Relaxed crystal structures

La3InBr3 (Pm-3m), relaxed in r2SCAN+rVV10:
{"group": "Pm-3m", "cell": {"a": 6.228}, "sites": [["La", "3c", 0, 0.5, 0.5], ["In", "1b", 0.5, 0.5, 0.5], ["Br", "3d", 0.5, 0, 0]]}

La3InCl3 (Pm-3m), relaxed in r2SCAN+rVV10:
{"group": "Pm-3m", "cell": {"a": 6.091}, "sites": [["La", "3c", 0, 0.5, 0.5], ["In", "1b", 0.5, 0.5, 0.5], ["Cl", "3d", 0.5, 0, 0]]}

La3InI3 (Pm-3m), relaxed in r2SCAN+rVV10:
{"group": "Pm-3m", "cell": {"a": 6.459}, "sites": [["La", "3c", 0, 0.5, 0.5], ["In", "1b", 0.5, 0.5, 0.5], ["I", "3d", 0.5, 0, 0]]}

La3InB (Pm-3m), relaxed in r2SCAN+rVV10:
{"group": "Pm-3m", "cell": {"a": 5.319}, "sites": [["La", "3c", 0, 0.5, 0.5], ["In", "1a", 0, 0, 0], ["B", "1b", 0.5, 0.5, 0.5]]}

La2InBr (R-3m), relaxed in r2SCAN+rVV10:
{"group": "R-3m", "cell": {"a": 4.58, "c": 21.341}, "sites": [["La", "6c", 0, 0, 0.2497], ["In", "3a", 0, 0, 0], ["Br", "3b", 0, 0, 0.5]]}

La4InTe3 (Pm-3m), relaxed in r2SCAN+rVV10:
{"group": "Pm-3m", "cell": {"a": 6.485}, "sites": [["La", "3c", 0, 0.5, 0.5], ["La", "1a", 0, 0, 0], ["In", "1b", 0.5, 0.5, 0.5], ["Te", "3d", 0.5, 0, 0]]}

BaLa5In2 (P4/mmm), relaxed in r2SCAN+rVV10:
{"group": "P4/mmm", "cell": {"a": 5.152, "c": 10.027}, "sites": [["In", "1a", 0, 0, 0], ["Ba", "1c", 0.5, 0.5, 0], ["La", "4i", 0, 0.5, 0.2571], ["In", "1b", 0, 0, 0.5], ["La", "1d", 0.5, 0.5, 0.5]]}
